Relaxed structures from a DFT study of Ni on W's site at the stacking fault on (110) in WSi2 (I4/mmm)

They can include metastable forms and reference structures, such as a clean host or a free molecule. Learned potentials proposed many of the starting structures, and made any amorphous part.

A guest at one site (NiSi88W43), relaxed in r2SCAN:
132
Lattice="9.0289 0 0 4.4602 7.8503 0 -2.2572 0 24.9182" pbc="T T T"
Si 1.115 0.649 1.176
Si 5.631 0.649 1.176
W 3.374 1.963 1.177
W 7.889 1.964 1.178
Si 5.633 3.278 1.176
Si 10.147 3.278 1.176
Si 3.346 4.575 1.176
Si 7.86 4.574 1.177
W 5.604 5.889 1.178
W 10.119 5.889 1.18
Si 7.863 7.203 1.176
Si 12.377 7.203 1.177
Si 2.262 1.316 3.444
Si 6.776 1.315 3.447
Si 4.486 2.611 3.445
Si 9.001 2.611 3.447
W 2.232 3.927 3.45
Si 4.491 5.24 3.446
Si 9.005 5.241 3.449
Si 6.718 6.537 3.447
Si 11.233 6.536 3.449
W 0.002 0.001 3.452
W 4.517 0 3.45
W 6.747 3.926 3.452
Si 1.112 0.647 5.717
Si 5.633 0.648 5.712
W 3.374 1.963 5.723
W 7.889 1.964 5.722
Si 5.637 3.279 5.717
Si 10.144 3.278 5.712
Si 3.346 4.575 5.712
Si 7.857 4.57 5.725
W 5.605 5.889 5.722
W 10.119 5.889 5.73
Si 7.863 7.202 5.711
Si 12.381 7.207 5.725
W 0.01 0.01 8.001
Si 2.257 1.318 7.97
Si 6.78 1.311 7.997
Si 4.49 2.608 7.97
Si 8.997 2.615 7.997
W 2.223 3.927 7.994
W 6.736 3.915 8
Si 4.486 5.239 7.98
Si 8.998 5.231 7.993
Si 6.723 6.537 7.98
Si 11.239 6.545 7.993
W 8.986 7.849 7.994
Ni 3.37 1.967 9.921
Si 3.389 4.545 10.215
W 5.605 5.889 10.236
Si 7.82 7.235 10.213
Si 1.198 0.662 10.282
Si 5.647 0.66 10.258
W 7.89 1.965 10.267
Si 1.101 3.267 10.259
Si 5.551 3.267 10.283
Si 7.875 4.577 10.256
W 10.12 5.889 10.263
Si 3.333 7.202 10.255
Si 3.368 0.713 12.424
Si 3.381 3.214 12.423
Si 7.927 0.617 12.482
W 1.109 1.937 12.515
W 5.64 1.992 12.514
Si 7.851 3.312 12.481
Si 5.628 4.565 12.485
Si 10.153 4.555 12.482
W 3.345 5.855 12.473
W 7.863 5.925 12.473
Si 5.582 7.214 12.485
Si 10.084 7.225 12.482
W 2.253 0.004 14.737
Si -0.006 1.323 14.745
Si 4.514 1.308 14.739
Si 2.235 2.62 14.739
Si 6.755 2.606 14.745
W 4.496 3.925 14.736
W 9.002 3.939 14.731
Si 2.239 5.233 14.736
Si 6.749 5.247 14.737
Si 4.46 6.532 14.736
Si 8.969 6.546 14.736
W 11.236 7.841 14.731
Si -1.144 0.645 17.013
Si 3.369 0.649 17.01
W 1.115 1.966 17.004
W 5.633 1.962 17.005
Si 3.38 3.28 17.01
Si 7.893 3.283 17.013
Si 1.088 4.575 17.013
Si 5.6 4.574 17.007
W 3.346 5.889 17.009
W 7.862 5.889 17.01
Si 5.609 7.205 17.007
Si 10.121 7.204 17.013
W 2.259 0.002 19.28
W 6.773 0.001 19.281
Si 0.004 1.317 19.28
Si 4.518 1.316 19.281
Si 2.23 2.612 19.281
Si 6.745 2.611 19.281
W 4.49 3.926 19.28
W 9.004 3.927 19.281
Si 2.234 5.241 19.281
Si 6.749 5.241 19.281
Si 4.46 6.537 19.281
Si 8.974 6.537 19.282
Si -1.141 0.65 21.552
Si 3.373 0.649 21.552
W 1.117 1.964 21.552
W 5.632 1.964 21.553
Si 3.376 3.278 21.552
Si 7.89 3.279 21.553
Si 1.089 4.575 21.553
Si 5.603 4.575 21.553
W 3.347 5.889 21.553
W 7.861 5.889 21.553
Si 5.606 7.204 21.553
Si 10.12 7.203 21.553
W 2.259 0.001 23.825
W 6.773 0.001 23.825
Si 0.004 1.316 23.823
Si 4.518 1.316 23.823
Si 2.23 2.612 23.823
Si 6.745 2.612 23.823
W 4.489 3.926 23.825
W 9.004 3.926 23.824
Si 2.233 5.241 23.824
Si 6.748 5.241 23.824
Si 4.461 6.537 23.823
Si 8.975 6.537 23.824

A guest at one site (NiSi88W43), relaxed in r2SCAN:
132
Lattice="9.0289 0 0 4.4602 7.8503 0 -2.2572 0 24.9182" pbc="T T T"
Si 1.115 0.648 1.159
Si 5.629 0.648 1.165
W 3.374 1.963 1.168
W 7.887 1.964 1.165
Si 5.632 3.277 1.168
Si 10.146 3.277 1.165
Si 3.345 4.573 1.165
Si 7.859 4.573 1.168
W 5.605 5.886 1.165
W 10.117 5.887 1.168
Si 7.862 7.201 1.165
Si 12.376 7.201 1.159
W 0.001 0 3.423
W 4.515 0 3.441
Si 2.263 1.316 3.43
Si 6.772 1.314 3.433
Si 4.487 2.61 3.443
Si 9.002 2.613 3.432
W 2.231 3.925 3.439
W 6.746 3.925 3.448
Si 4.489 5.236 3.432
Si 9.005 5.24 3.443
Si 6.719 6.535 3.433
Si 11.228 6.534 3.431
Si 1.113 0.648 5.659
Si 5.633 0.651 5.71
W 3.366 1.955 5.721
W 7.887 1.965 5.705
Si 5.635 3.277 5.722
Si 10.142 3.276 5.71
Si 3.349 4.573 5.71
Si 7.856 4.572 5.722
W 5.604 5.884 5.705
W 10.125 5.895 5.721
Si 7.858 7.198 5.709
Si 12.378 7.201 5.658
Ni 4.461 7.848 7.593
Si 2.25 1.306 7.977
Si 6.834 1.283 7.989
Si 8.999 2.544 7.994
Si 4.487 2.618 7.985
W 2.231 3.924 7.98
W 6.745 3.924 8.008
Si 9.004 5.232 7.985
Si 4.493 5.303 7.994
Si 11.242 6.542 7.977
Si 6.658 6.565 7.988
W 8.976 7.849 7.998
Si 1.073 0.646 10.22
W 3.352 1.951 10.239
Si 5.581 3.279 10.243
Si 7.911 4.57 10.243
W 10.141 5.9 10.238
Si 3.39 7.203 10.22
Si 5.675 0.646 10.251
W 7.91 1.976 10.277
Si 1.087 3.267 10.252
Si 3.376 4.583 10.253
W 5.582 5.873 10.278
Si 7.817 7.203 10.25
Si 3.396 0.644 12.471
Si 7.913 0.637 12.48
W 1.113 1.971 12.487
W 5.619 1.962 12.479
Si 3.344 3.278 12.473
Si 7.85 3.283 12.479
Si 5.642 4.566 12.48
Si 10.147 4.572 12.473
W 3.348 5.879 12.489
W 7.872 5.888 12.477
Si 5.578 7.213 12.48
Si 10.094 7.206 12.471
W 6.771 0.001 14.733
Si 0.003 1.311 14.738
Si 4.516 1.312 14.735
Si 2.228 2.613 14.735
Si 6.741 2.612 14.736
W 4.49 3.926 14.732
W 9.002 3.924 14.732
Si 2.234 5.237 14.735
Si 6.751 5.238 14.736
Si 4.459 6.539 14.738
Si 8.975 6.538 14.735
W 6.72 7.849 14.733
Si -1.145 0.646 17.007
Si 3.37 0.647 17.007
W 1.117 1.962 17.002
W 5.63 1.962 17.002
Si 3.377 3.278 17.006
Si 7.892 3.279 17.005
Si 1.085 4.571 17.006
Si 5.599 4.571 17.006
W 3.345 5.887 17.002
W 7.86 5.888 17.002
Si 5.607 7.204 17.006
Si 10.121 7.203 17.007
W 2.258 0 19.275
W 6.773 0 19.274
Si 0.004 1.315 19.275
Si 4.518 1.315 19.275
Si 2.229 2.61 19.275
Si 6.744 2.61 19.275
W 4.489 3.925 19.274
W 9.003 3.925 19.274
Si 2.233 5.24 19.275
Si 6.748 5.24 19.275
Si 4.459 6.535 19.275
Si 8.973 6.535 19.275
Si -1.142 0.648 21.544
Si 3.372 0.648 21.544
W 1.116 1.963 21.544
W 5.631 1.962 21.543
Si 3.375 3.277 21.545
Si 7.889 3.277 21.544
Si 1.088 4.573 21.544
Si 5.602 4.573 21.545
W 3.346 5.888 21.543
W 7.86 5.887 21.545
Si 5.605 7.202 21.544
Si 10.119 7.202 21.544
W 2.258 0 23.814
W 6.773 0 23.812
Si 0.003 1.315 23.813
Si 4.517 1.314 23.814
Si 2.23 2.611 23.814
Si 6.744 2.611 23.814
W 4.488 3.925 23.813
W 9.003 3.925 23.814
Si 2.233 5.239 23.814
Si 6.747 5.239 23.814
Si 4.46 6.535 23.814
Si 8.973 6.535 23.813

A guest at one site (NiSi88W43), relaxed in r2SCAN:
132
Lattice="9.0289 0 0 4.4602 7.8503 0 -2.2572 0 24.9182" pbc="T T T"
Si 1.116 0.652 1.175
Si 5.63 0.654 1.166
W 3.373 1.965 1.167
W 7.887 1.965 1.172
Si 5.629 3.278 1.175
Si 10.144 3.277 1.166
Si 3.348 4.576 1.166
Si 7.856 4.575 1.174
W 5.603 5.89 1.172
W 10.117 5.89 1.186
Si 7.858 7.204 1.166
Si 12.378 7.206 1.174
Si 6.767 1.312 3.436
Si 9.007 2.618 3.436
W 2.227 3.935 3.436
Si 4.482 5.239 3.437
Si 8.997 5.239 3.446
Si 6.723 6.542 3.438
Si 11.237 6.542 3.446
W 8.978 7.846 3.436
W 0.012 0.011 3.45
Si 2.278 1.328 3.453
Si 4.467 2.602 3.453
W 6.733 3.92 3.45
Ni 3.374 1.96 5.612
Si 1.099 0.643 5.709
Si 5.586 0.663 5.709
W 7.887 1.965 5.715
Si 5.647 3.287 5.709
Si 10.189 3.268 5.709
Si 3.333 4.534 5.711
Si 7.86 4.577 5.709
W 5.603 5.89 5.715
W 10.117 5.891 5.716
Si 7.873 7.246 5.711
Si 12.375 7.203 5.708
Si 2.293 1.332 7.942
Si 4.452 2.599 7.942
W 0.011 0.011 7.973
Si 6.765 1.31 7.982
Si 9.009 2.621 7.982
W 2.231 3.935 7.997
W 6.733 3.921 7.973
Si 4.48 5.235 7.982
Si 8.993 5.236 7.971
Si 6.725 6.547 7.982
Si 11.241 6.545 7.971
W 8.975 7.847 7.997
Si 1.147 0.654 10.23
Si 5.658 0.651 10.244
W 7.888 1.966 10.231
Si 1.087 3.281 10.244
Si 5.598 3.278 10.229
Si 3.375 4.574 10.243
Si 7.881 4.573 10.237
W 5.604 5.891 10.235
W 10.116 5.891 10.218
Si 3.324 7.21 10.236
Si 7.83 7.208 10.243
W 3.372 1.966 10.251
Si 3.401 0.649 12.469
Si 7.911 0.651 12.467
W 1.111 1.968 12.473
W 5.633 1.963 12.471
Si 3.344 3.283 12.468
Si 7.861 3.281 12.466
Si 5.63 4.571 12.465
Si 10.141 4.579 12.468
W 3.342 5.893 12.471
W 7.862 5.889 12.473
Si 5.574 7.211 12.465
Si 10.094 7.203 12.468
W 2.257 0.003 14.725
W 6.772 0.004 14.728
Si 0.002 1.316 14.733
Si 4.517 1.316 14.732
Si 2.228 2.616 14.732
Si 6.742 2.616 14.733
W 4.488 3.929 14.725
W 9.002 3.929 14.728
Si 2.233 5.241 14.734
Si 6.747 5.241 14.733
Si 4.457 6.542 14.732
Si 8.972 6.541 14.734
Si -1.147 0.65 17.005
Si 3.368 0.65 17.005
W 1.115 1.965 16.998
W 5.629 1.966 16.998
Si 3.377 3.282 17.005
Si 7.891 3.282 17.005
Si 1.084 4.575 17.005
Si 5.598 4.575 17.005
W 3.346 5.89 16.998
W 7.859 5.891 16.998
Si 5.607 7.207 17.004
Si 10.121 7.207 17.005
W 2.258 0.003 19.272
W 6.772 0.003 19.273
Si 0.002 1.318 19.276
Si 4.517 1.318 19.275
Si 2.228 2.613 19.275
Si 6.742 2.613 19.275
W 4.488 3.928 19.273
W 9.002 3.928 19.272
Si 2.233 5.243 19.275
Si 6.747 5.243 19.276
Si 4.458 6.538 19.275
Si 8.972 6.538 19.276
Si -1.144 0.651 21.546
Si 3.371 0.651 21.547
W 1.115 1.966 21.544
W 5.63 1.965 21.546
Si 3.374 3.28 21.546
Si 7.888 3.28 21.547
Si 1.087 4.576 21.547
Si 5.601 4.576 21.547
W 3.345 5.891 21.546
W 7.86 5.891 21.545
Si 5.604 7.205 21.547
Si 10.119 7.205 21.547
W 2.259 0 23.816
W 6.773 0.003 23.821
Si 0.003 1.318 23.816
Si 4.516 1.317 23.817
Si 2.227 2.613 23.816
Si 6.743 2.614 23.817
W 4.487 3.928 23.821
W 9 3.93 23.816
Si 2.232 5.242 23.817
Si 6.746 5.242 23.82
Si 4.459 6.539 23.817
Si 8.973 6.539 23.82

A guest at one site (NiSi88W43), relaxed in r2SCAN:
132
Lattice="9.0289 0 0 4.4602 7.8503 0 -2.2572 0 24.9182" pbc="T T T"
Ni 3.374 1.96 1.138
Si 1.099 0.645 1.157
Si 5.588 0.664 1.157
W 7.883 1.967 1.158
Si 5.639 3.287 1.157
Si 10.181 3.268 1.158
Si 3.332 4.537 1.157
Si 7.859 4.58 1.157
W 5.599 5.892 1.158
W 10.113 5.892 1.158
Si 7.866 7.244 1.158
Si 12.368 7.203 1.157
W 0.01 0.012 3.418
Si 2.281 1.334 3.399
Si 6.762 1.314 3.431
Si 4.457 2.6 3.399
Si 9.004 2.62 3.431
W 2.222 3.937 3.437
W 6.728 3.922 3.419
Si 4.478 5.24 3.431
Si 8.993 5.24 3.419
Si 6.72 6.544 3.432
Si 11.234 6.544 3.419
W 8.975 7.848 3.437
Si 1.112 0.653 5.687
Si 5.623 0.654 5.699
W 3.369 1.967 5.706
W 7.884 1.967 5.7
Si 5.626 3.281 5.687
Si 10.144 3.28 5.699
Si 3.341 4.575 5.699
Si 7.85 4.574 5.691
W 5.599 5.892 5.701
W 10.114 5.892 5.685
Si 7.857 7.209 5.699
Si 12.378 7.21 5.69
W -0.003 0.004 7.969
W 4.513 0.001 7.974
Si 2.259 1.318 7.966
Si 6.771 1.316 7.966
Si 4.48 2.616 7.966
Si 8.997 2.617 7.966
W 2.225 3.932 7.974
W 6.74 3.929 7.969
Si 4.486 5.242 7.966
Si 9.002 5.242 7.963
Si 6.713 6.542 7.966
Si 11.226 6.541 7.963
Si 1.137 0.65 10.232
Si 5.651 0.65 10.23
W 3.369 1.967 10.229
W 7.884 1.967 10.227
Si 1.087 3.284 10.231
Si 5.601 3.283 10.231
Si 3.366 4.575 10.231
Si 7.882 4.576 10.231
W 5.6 5.892 10.227
W 10.113 5.892 10.228
Si 3.316 7.208 10.23
Si 7.832 7.209 10.231
Si 3.395 0.651 12.461
Si 7.909 0.651 12.46
W 1.111 1.967 12.466
W 5.626 1.967 12.465
Si 3.343 3.284 12.46
Si 7.857 3.284 12.46
Si 5.625 4.576 12.46
Si 10.139 4.576 12.46
W 3.342 5.892 12.465
W 7.856 5.893 12.466
Si 5.573 7.209 12.46
Si 10.087 7.209 12.459
W 2.253 0.005 14.718
W 6.768 0.005 14.719
Si -0.001 1.317 14.725
Si 4.513 1.317 14.725
Si 2.224 2.617 14.726
Si 6.738 2.618 14.725
W 4.484 3.93 14.719
W 8.998 3.93 14.718
Si 2.229 5.243 14.725
Si 6.744 5.243 14.726
Si 4.454 6.543 14.725
Si 8.968 6.542 14.726
Si -1.15 0.651 16.997
Si 3.364 0.651 16.997
W 1.111 1.967 16.989
W 5.626 1.967 16.99
Si 3.373 3.284 16.996
Si 7.888 3.284 16.997
Si 1.08 4.576 16.997
Si 5.594 4.576 16.998
W 3.342 5.892 16.99
W 7.856 5.892 16.99
Si 5.603 7.209 16.997
Si 10.118 7.209 16.998
W 2.256 0.002 19.263
W 6.769 0.005 19.268
Si 0.001 1.321 19.267
Si 4.513 1.319 19.266
Si 2.222 2.613 19.267
Si 6.739 2.615 19.267
W 4.483 3.929 19.268
W 8.997 3.932 19.263
Si 2.229 5.245 19.266
Si 6.744 5.245 19.27
Si 4.455 6.54 19.267
Si 8.969 6.54 19.27
Si -1.143 0.655 21.545
Si 3.369 0.656 21.534
W 1.112 1.967 21.532
W 5.626 1.967 21.537
Si 3.367 3.279 21.544
Si 7.883 3.278 21.534
Si 1.087 4.577 21.534
Si 5.595 4.576 21.541
W 3.342 5.892 21.537
Si 5.597 7.207 21.534
Si 10.118 7.208 21.542
W 7.856 5.892 21.551
W 6.781 0.012 23.815
Si 0.02 1.332 23.831
Si 4.505 1.313 23.802
Si 2.203 2.602 23.831
Si 6.747 2.62 23.802
W 4.471 3.922 23.815
W 8.994 3.937 23.797
Si 2.22 5.24 23.802
Si 6.735 5.239 23.814
Si 4.464 6.544 23.802
Si 8.977 6.545 23.813
W 6.718 7.847 23.797

A guest at one site (NiSi88W43), relaxed in r2SCAN:
132
Lattice="9.0289 0 0 4.4602 7.8503 0 -2.2572 0 24.9182" pbc="T T T"
Si 5.601 0.633 1.143
Si 7.881 7.214 1.144
Si 1.118 0.652 1.174
W 3.365 1.969 1.179
W 7.87 1.954 1.161
Si 5.619 3.271 1.175
Si 10.134 3.271 1.163
Si 3.348 4.577 1.162
Si 7.863 4.576 1.175
W 5.612 5.894 1.161
W 10.118 5.879 1.179
Si 12.364 7.195 1.175
Si 2.255 1.31 3.443
Si 6.767 1.311 3.431
Si 4.485 2.608 3.443
Si 8.993 2.607 3.435
W 2.226 3.924 3.425
W 6.741 3.924 3.44
Si 4.489 5.24 3.435
Si 8.997 5.239 3.443
Si 6.715 6.536 3.431
Si 11.227 6.537 3.443
W 4.457 7.849 3.44
W 8.971 7.849 3.444
Si 1.108 0.645 5.71
Si 5.619 0.643 5.709
W 3.367 1.964 5.717
W 7.883 1.961 5.712
Si 5.63 3.277 5.709
Si 10.146 3.278 5.705
Si 3.337 4.569 5.706
Si 7.852 4.57 5.709
W 5.6 5.887 5.712
W 10.115 5.883 5.717
Si 7.863 7.204 5.708
Si 12.375 7.202 5.709
Si 2.257 1.311 7.98
Si 6.771 1.311 7.98
Si 4.481 2.611 7.98
Si 8.996 2.611 7.979
W 2.227 3.924 7.986
W 6.741 3.924 7.987
Si 4.487 5.236 7.979
Si 9.002 5.236 7.98
Si 6.712 6.536 7.98
Si 11.225 6.536 7.98
W 4.457 7.848 7.987
W 8.972 7.849 7.988
Si 1.138 0.644 10.246
Si 5.652 0.645 10.245
W 3.369 1.961 10.242
W 7.884 1.962 10.24
Si 1.087 3.278 10.244
Si 5.6 3.277 10.246
Si 3.367 4.57 10.244
Si 7.883 4.569 10.246
W 5.599 5.886 10.24
W 10.114 5.886 10.242
Si 3.316 7.202 10.245
Si 7.831 7.203 10.245
Si 3.394 0.645 12.474
Si 7.909 0.645 12.474
W 1.111 1.961 12.478
W 5.626 1.961 12.479
Si 3.342 3.278 12.474
Si 7.858 3.278 12.475
Si 5.625 4.57 12.474
Si 10.138 4.569 12.475
W 3.341 5.886 12.479
W 7.856 5.887 12.478
Si 5.574 7.203 12.474
Si 10.087 7.203 12.474
Si 0 1.312 14.74
Si 4.513 1.312 14.739
Si 2.223 2.611 14.74
Si 6.738 2.612 14.741
W 4.484 3.924 14.733
W 8.998 3.924 14.733
Si 2.229 5.237 14.741
Si 6.744 5.237 14.74
Si 4.454 6.537 14.739
Si 8.968 6.536 14.74
W 6.714 7.849 14.732
W 11.228 7.849 14.733
Si -1.15 0.645 17.011
Si 3.362 0.644 17.011
W 1.11 1.964 17.003
W 5.625 1.961 17.008
Si 3.373 3.278 17.01
Si 7.888 3.278 17.014
Si 1.079 4.57 17.014
Si 5.595 4.57 17.011
W 3.343 5.887 17.008
W 7.858 5.884 17.003
Si 5.606 7.204 17.011
Si 10.117 7.203 17.01
Si -0.002 1.31 19.277
Si 4.51 1.312 19.288
Si 2.228 2.608 19.277
Si 6.736 2.607 19.285
W 4.484 3.924 19.279
W 8.999 3.924 19.295
Si 2.232 5.24 19.285
Si 6.74 5.239 19.277
Si 4.458 6.536 19.289
Si 8.97 6.537 19.277
W 6.714 7.849 19.275
W 11.229 7.849 19.28
Si -1.139 0.652 21.545
W 1.107 1.968 21.54
Si 3.362 3.271 21.545
Si 5.606 4.576 21.545
W 7.86 5.879 21.54
Si 10.107 7.196 21.545
Si 3.345 0.633 21.575
W 5.613 1.953 21.558
Si 7.877 3.271 21.558
Si 1.091 4.576 21.557
W 3.355 5.894 21.558
Si 5.623 7.214 21.577
Si 0.036 1.301 23.819
Si 4.523 1.319 23.819
Si 2.217 2.57 23.819
Si 6.744 2.612 23.819
W 4.484 3.924 23.819
W 8.998 3.924 23.819
Si 2.224 5.236 23.819
Si 6.751 5.277 23.819
Si 4.444 6.528 23.819
Si 8.932 6.546 23.819
Ni 6.714 7.849 23.817
W 11.228 7.849 23.819
